Relaxed structures: I4/mmm MoSi2(001) on P21/c Co2Al9(001)

4 cells of MoSi2(001) on 1 of Co2Al9(001), with [010] along [100]; the film is strained by −2.8% and −4.2% in the plane and +1.9% along its normal. The learned potential PET-MAD placed the film on the substrate, for up to three pairs of terminations. DFT then relaxed up to 6 Å on each side of the interface, with the rest of the substrate held and the rest of the film rigid, and the same atoms of each slab alone.

The interface (27 Al, 6 Co, 12 Mo and 24 Si atoms), relaxed in r2SCAN+rVV10:
69
Lattice="6.127 0 0 0 6.2156 0 0 0 38.4" pbc="T T F"
Al 6.042 0.466 7.666
Al 4.757 3.06 7.746
Al 2.478 1.768 7.774
Al 1.151 4.339 7.841
Al 3.618 5.468 8.221
Co 0.536 2.356 9.061
Al 1.474 0.222 9.835
Al 4.535 1.359 9.8
Al 2.643 3.346 9.999
Al 5.651 4.42 10.016
Co 3.576 5.493 10.646
Al 0.484 2.414 11.595
Al 2.947 1.211 12.001
Al 5.352 6.21 12.008
Al 1.625 4.986 12.055
Al 4.079 3.813 12.35
Co 0.981 0.73 13.391
Al 5.015 1.795 13.943
Al 1.914 2.879 13.976
Al 3.077 5.977 14.246
Al 0.006 4.886 14.278
Co 4.035 3.826 14.786
Al 0.92 0.72 15.794
Al 3.422 1.907 16.172
Al 5.797 3.103 16.248
Al 2.069 4.282 16.273
Al 4.472 5.508 16.528
Co 1.487 2.369 17.638
Al 2.236 0.21 17.995
Al 5.53 1.154 18.191
Al 3.626 3.23 18.535
Al 0.271 4.176 18.69
Co 4.135 5.445 18.927
Si 1.786 2.275 20.017
Si 2.194 5.518 20.303
Si 5.316 2.34 20.414
Si 5.509 5.692 20.48
Mo 3.761 3.972 21.549
Mo 3.765 0.835 21.703
Mo 0.718 3.967 21.666
Mo 0.746 0.882 21.796
Si 2.303 2.443 22.959
Si 5.285 2.425 22.976
Si 2.261 5.495 22.978
Si 5.281 5.505 22.975
Si 0.724 0.865 24.32
Si 3.778 0.86 24.3
Si 0.718 3.962 24.306
Si 3.782 3.966 24.316
Mo 2.252 2.414 25.644
Mo 5.315 2.414 25.644
Mo 2.252 5.522 25.644
Mo 5.315 5.522 25.644
Si 0.72 0.86 26.946
Si 3.784 0.86 26.946
Si 0.72 3.968 26.946
Si 3.784 3.968 26.946
Si 2.253 2.413 28.272
Si 5.316 2.413 28.272
Si 2.253 5.521 28.272
Si 5.316 5.521 28.272
Mo 0.721 0.859 29.522
Mo 3.784 0.859 29.522
Mo 0.721 3.967 29.522
Mo 3.784 3.967 29.522
Si 2.255 2.413 30.851
Si 5.319 2.413 30.851
Si 2.255 5.52 30.851
Si 5.319 5.52 30.851

The strained slab of I4/mmm MoSi2(001) alone (12 Mo and 24 Si atoms), relaxed in r2SCAN+rVV10:
36
Lattice="6.127 0 0 0 6.2156 0 0 0 24" pbc="T T F"
Si 2.262 2.404 6.738
Si 5.325 2.404 6.738
Si 2.262 5.512 6.738
Si 5.325 5.512 6.738
Mo 0.73 0.85 8.06
Mo 3.794 0.85 8.06
Mo 0.73 3.958 8.06
Mo 3.794 3.958 8.06
Si 2.262 2.404 9.338
Si 5.326 2.404 9.338
Si 2.262 5.512 9.338
Si 5.326 5.512 9.338
Si 0.73 0.85 10.666
Si 3.793 0.85 10.666
Si 0.73 3.958 10.666
Si 3.793 3.958 10.667
Mo 2.262 2.404 12
Mo 5.325 2.404 12
Mo 2.262 5.512 12
Mo 5.325 5.512 12
Si 0.73 0.85 13.302
Si 3.794 0.85 13.302
Si 0.73 3.958 13.302
Si 3.794 3.958 13.302
Si 2.263 2.403 14.629
Si 5.326 2.403 14.629
Si 2.263 5.511 14.629
Si 5.326 5.511 14.629
Mo 0.731 0.849 15.878
Mo 3.795 0.849 15.878
Mo 0.731 3.957 15.878
Mo 3.795 3.957 15.878
Si 2.265 2.402 17.207
Si 5.329 2.402 17.207
Si 2.265 5.51 17.207
Si 5.329 5.51 17.207

The interface (27 Al, 6 Co, 12 Mo and 24 Si atoms), relaxed in r2SCAN+rVV10:
69
Lattice="6.127 0 0 0 6.2156 0 0 0 38.4" pbc="T T F"
Co 0.541 2.336 7.484
Al 4.911 0.927 7.621
Al 1.907 0.555 7.676
Al 2.31 3.698 7.908
Al 5.255 4.049 7.917
Co 3.601 5.516 8.694
Al 0.497 2.427 9.768
Al 2.998 1.248 10.108
Al 5.331 6.162 10.142
Al 1.662 5.065 10.184
Al 4.024 3.788 10.471
Co 0.986 0.729 11.503
Al 5.015 1.821 12.018
Al 1.908 2.89 12.056
Al 6.107 4.902 12.378
Al 3.09 5.996 12.369
Co 4.002 3.838 12.913
Al 0.858 0.691 13.955
Al 3.361 1.87 14.256
Al 5.753 3.136 14.311
Al 2.051 4.3 14.329
Al 4.479 5.518 14.734
Co 1.398 2.365 15.571
Al 2.31 0.197 16.304
Al 5.446 1.294 16.34
Al 3.56 3.32 16.517
Al 0.397 4.527 16.542
Co 4.421 5.466 17.483
Al 1.347 2.375 17.872
Al 3.598 1.246 18.495
Al 2.398 4.747 18.524
Al 0.057 0.293 18.819
Al 5.375 3.677 18.872
Si 1.272 2.299 20.411
Si 4.253 5.484 20.407
Si 4.306 2.243 20.582
Si 1.277 5.364 20.588
Mo 5.863 0.722 21.794
Mo 5.827 3.839 21.767
Mo 2.783 3.852 21.823
Mo 2.787 0.742 21.852
Si 1.243 2.302 23.105
Si 4.322 2.288 23.13
Si 1.245 5.388 23.131
Si 4.322 5.396 23.111
Si 2.78 0.733 24.444
Si 5.847 0.733 24.446
Si 2.785 3.84 24.443
Si 5.843 3.842 24.448
Mo 1.25 2.287 25.778
Mo 4.313 2.287 25.778
Mo 1.25 5.395 25.778
Mo 4.313 5.395 25.778
Si 2.782 0.733 27.08
Si 5.846 0.733 27.08
Si 2.782 3.841 27.08
Si 5.846 3.841 27.08
Si 1.251 2.286 28.407
Si 4.315 2.286 28.407
Si 1.251 5.394 28.407
Si 4.315 5.394 28.407
Mo 2.783 0.732 29.656
Mo 5.846 0.732 29.656
Mo 2.783 3.84 29.656
Mo 5.846 3.84 29.656
Si 1.253 2.286 30.985
Si 4.317 2.286 30.985
Si 1.253 5.394 30.985
Si 4.317 5.394 30.985
